Relaxed structures: R-3m Bi(01-12) on Fm-3m DyH2(110)

5 cells of Bi(01-12) on 6 of DyH2(110), with [4-3-11] along [001]; the film is strained by +5.0% and −0.4% in the plane and −0.7% along its normal. The learned potential PET-MAD placed the film on the substrate, for up to three pairs of terminations. DFT then relaxed up to 6 Å on each side of the interface, with the rest of the substrate held and the rest of the film rigid, and the same atoms of each slab alone.

The interface (Bi40Dy42H84), relaxed in r2SCAN+rVV10:
166
Lattice="0 10.3365 0 -10.9635 0 0 0 0 38.4" pbc="T T F"
H -9.129 1.234 7.533
H -5.474 1.234 7.533
H -1.82 1.234 7.533
H -9.125 3.935 7.533
H -5.471 3.935 7.533
H -1.816 3.935 7.533
H -9.129 6.403 7.533
H -5.474 6.403 7.533
H -1.82 6.403 7.533
H -9.125 9.104 7.533
H -5.471 9.104 7.533
H -1.816 9.104 7.533
Dy -10.953 5.166 7.846
Dy -7.299 5.166 7.846
Dy -3.644 5.166 7.846
Dy -10.953 10.334 7.846
Dy -7.299 10.334 7.846
Dy -3.644 10.334 7.846
H -10.96 1.304 9.509
H -7.305 1.304 9.509
H -3.651 1.304 9.509
Dy -9.132 2.584 9.457
Dy -5.478 2.584 9.457
Dy -1.823 2.584 9.457
H -10.962 3.865 9.512
H -7.307 3.865 9.512
H -3.653 3.865 9.512
H -10.96 6.472 9.509
H -7.305 6.472 9.509
H -3.651 6.472 9.509
Dy -9.132 7.752 9.457
Dy -5.478 7.752 9.457
Dy -1.823 7.752 9.457
H -10.962 9.033 9.512
H -7.307 9.033 9.512
H -3.653 9.033 9.512
H -9.137 1.314 11.345
H -5.482 1.314 11.345
H -1.828 1.314 11.345
H -9.136 3.856 11.341
H -5.482 3.856 11.341
H -1.827 3.856 11.341
H -9.137 6.482 11.345
H -5.482 6.482 11.345
H -1.828 6.482 11.345
H -9.136 9.025 11.341
H -5.482 9.025 11.341
H -1.827 9.025 11.341
Dy -10.962 -0.001 11.357
Dy -7.308 -0.001 11.357
Dy -3.653 -0.001 11.357
Dy -10.962 5.168 11.357
Dy -7.308 5.168 11.357
Dy -3.653 5.168 11.357
H -7.309 1.292 13.182
H -3.655 1.292 13.182
H 0 1.292 13.182
Dy -9.136 2.584 13.182
Dy -5.482 2.584 13.182
Dy -1.827 2.584 13.182
H -7.309 3.876 13.182
H -3.655 3.876 13.182
H 0 3.876 13.182
H -7.309 6.46 13.182
H -3.655 6.46 13.182
H 0 6.46 13.182
Dy -9.136 7.752 13.182
Dy -5.482 7.752 13.182
Dy -1.827 7.752 13.182
H -7.309 9.044 13.182
H -3.655 9.044 13.182
H 0 9.044 13.182
Dy -10.96 0.012 14.988
Dy -7.327 0.009 14.992
Dy -3.654 0.011 14.988
H -9.141 1.304 15.015
H -5.487 1.283 15.032
H -1.829 1.302 15.027
H -9.133 3.889 15.031
H -5.479 3.866 15.014
H -1.828 3.873 15.026
Dy -7.292 5.162 14.992
Dy -3.662 5.16 14.988
Dy -0.002 5.162 14.989
H -9.131 6.434 15.009
H -1.828 6.437 14.989
H -5.48 6.457 14.99
H -9.14 9.051 14.992
H -5.488 9.075 15.005
H -1.828 9.071 14.988
H -3.651 6.468 16.828
Dy -9.14 7.757 16.814
Dy -5.482 7.755 16.808
Dy -1.83 7.756 16.787
H -0.007 9.042 16.832
H -7.316 1.267 16.903
H -3.666 1.273 16.893
H -0.011 1.302 16.859
Dy -9.136 2.584 16.859
Dy -5.487 2.591 16.86
Dy -1.828 2.591 16.884
H -10.954 3.907 16.9
H -7.306 3.906 16.902
H -3.649 3.873 16.858
H -7.298 6.472 16.857
H 0 6.451 16.87
H -7.325 9.041 16.858
H -3.66 9.062 16.871
H -9.104 6.279 18.362
H -1.8 6.386 18.442
H -1.866 9.125 18.447
H -5.516 9.221 18.371
H -5.537 1.178 18.515
H -9.087 3.993 18.521
H -5.428 6.449 18.538
H -9.197 9.078 18.536
H -9.165 1.22 18.55
H -1.855 1.204 18.57
H -5.463 3.953 18.553
H -1.803 3.987 18.565
Dy -3.623 5.188 18.61
Dy -0.047 10.323 18.609
Dy -7.227 5.225 18.707
Dy -7.393 10.284 18.715
Dy -10.935 5.194 18.766
Dy -3.687 10.334 18.755
Bi -9.194 7.11 21.136
Bi -3.558 2.436 21.175
Bi -0.168 2.86 21.2
Bi -5.455 8.558 21.183
Bi -1.684 6.31 21.389
Bi -2.001 9.359 21.413
Bi -9.808 0.091 21.492
Bi -6.385 1.223 21.477
Bi -8.317 4.121 21.506
Bi -4.846 5.245 21.482
Bi -9.248 7.257 24.344
Bi -3.32 2.179 24.38
Bi -0.411 3.162 24.397
Bi -5.446 8.426 24.366
Bi -1.158 6.171 24.482
Bi -2.575 9.507 24.51
Bi -6.96 1.148 24.563
Bi -7.724 4.213 24.58
Bi -4.852 5.352 24.588
Bi -9.829 10.327 24.584
Bi -10.303 0.121 27.873
Bi -6.595 1.078 27.872
Bi -3.725 2.188 27.873
Bi -0.017 3.146 27.872
Bi -8.11 4.255 27.873
Bi -4.402 5.213 27.872
Bi -1.532 6.322 27.873
Bi -8.787 7.28 27.872
Bi -5.918 8.39 27.873
Bi -2.209 9.347 27.872
Bi -9.918 0.055 30.91
Bi -7.083 1.167 30.916
Bi -3.34 2.122 30.91
Bi -0.505 3.234 30.916
Bi -7.725 4.19 30.91
Bi -4.891 5.301 30.916
Bi -1.147 6.257 30.91
Bi -9.276 7.369 30.916
Bi -5.532 8.324 30.91
Bi -2.698 9.436 30.916

The strained slab of R-3m Bi(01-12) alone (Bi40), relaxed in r2SCAN+rVV10:
40
Lattice="0 10.3365 0 -10.9635 0 0 0 0 23.04" pbc="T T F"
Bi -10.114 0.144 6.811
Bi -6.359 1.149 6.753
Bi -3.536 2.211 6.811
Bi -10.744 3.216 6.753
Bi -7.921 4.279 6.811
Bi -4.166 5.283 6.753
Bi -1.343 6.345 6.811
Bi -8.552 7.351 6.753
Bi -5.728 8.413 6.811
Bi -1.973 9.418 6.753
Bi -6.825 1.174 9.82
Bi -0.247 3.241 9.82
Bi -4.633 5.308 9.82
Bi -9.018 7.376 9.82
Bi -2.439 9.443 9.82
Bi -9.682 0.11 9.863
Bi -3.104 2.177 9.863
Bi -7.49 4.244 9.863
Bi -0.912 6.312 9.863
Bi -5.297 8.379 9.863
Bi -10.434 0.102 13.262
Bi -6.726 1.06 13.261
Bi -3.856 2.169 13.262
Bi -0.148 3.127 13.261
Bi -8.242 4.237 13.262
Bi -4.534 5.194 13.261
Bi -1.664 6.304 13.262
Bi -8.919 7.261 13.261
Bi -6.049 8.371 13.262
Bi -2.341 9.329 13.261
Bi -10.049 0.036 16.299
Bi -7.215 1.148 16.305
Bi -3.471 2.104 16.299
Bi -0.637 3.215 16.305
Bi -7.856 4.171 16.299
Bi -5.022 5.283 16.305
Bi -1.278 6.238 16.299
Bi -9.407 7.35 16.305
Bi -5.664 8.306 16.299
Bi -2.829 9.417 16.305
